Relaxed crystal structures

Li2SrNb2O7 (I4/mmm), relaxed in r2SCAN:
{"group": "I4/mmm", "cell": {"a": 3.959, "c": 18.01}, "sites": [["Li", "4d", 0, 0.5, 0.25], ["Sr", "2a", 0, 0, 0], ["Nb", "4e", 0, 0, 0.3837], ["O", "2b", 0, 0, 0.5], ["O", "4e", 0, 0, 0.2801], ["O", "8g", 0, 0.5, 0.1058]]}

Li2CaTa2O7 (I4/mmm), relaxed in r2SCAN:
{"group": "I4/mmm", "cell": {"a": 3.922, "c": 18.185}, "sites": [["Li", "4d", 0, 0.5, 0.25], ["Ca", "2a", 0, 0, 0], ["Ta", "4e", 0, 0, 0.387], ["O", "2b", 0, 0, 0.5], ["O", "4e", 0, 0, 0.2835], ["O", "8g", 0, 0.5, 0.1006]]}

Cs2SrTa2O7 (R-3m), relaxed in r2SCAN:
{"group": "R-3m", "cell": {"a": 6.561, "c": 23.968}, "sites": [["Cs", "6c", 0, 0, 0.2663], ["Sr", "3a", 0, 0, 0], ["Ta", "6c", 0, 0, 0.4195], ["O", "3b", 0, 0, 0.5], ["O", "18h", 0.1835, -0.1835, 0.0586]]}

Cs2SrV2O7 (R-3m), relaxed in r2SCAN:
{"group": "R-3m", "cell": {"a": 6.379, "c": 22.216}, "sites": [["Cs", "6c", 0, 0, 0.2521], ["Sr", "3a", 0, 0, 0], ["V", "6c", 0, 0, 0.4195], ["O", "3b", 0, 0, 0.5], ["O", "18h", 0.1891, -0.1891, 0.0614]]}

K2MgTa2O7 (R-3m), relaxed in r2SCAN:
{"group": "R-3m", "cell": {"a": 5.876, "c": 23.318}, "sites": [["K", "6c", 0, 0, 0.2785], ["Mg", "3a", 0, 0, 0], ["Ta", "6c", 0, 0, 0.4171], ["O", "3b", 0, 0, 0.5], ["O", "18h", 0.1686, -0.1686, 0.0532]]}

Li2SrV2O7 (I4/mmm), relaxed in r2SCAN:
{"group": "I4/mmm", "cell": {"a": 3.775, "c": 17.021}, "sites": [["Li", "4d", 0, 0.5, 0.25], ["Sr", "2a", 0, 0, 0], ["V", "4e", 0, 0, 0.3821], ["O", "2b", 0, 0, 0.5], ["O", "4e", 0, 0, 0.281], ["O", "8g", 0, 0.5, 0.1106]]}
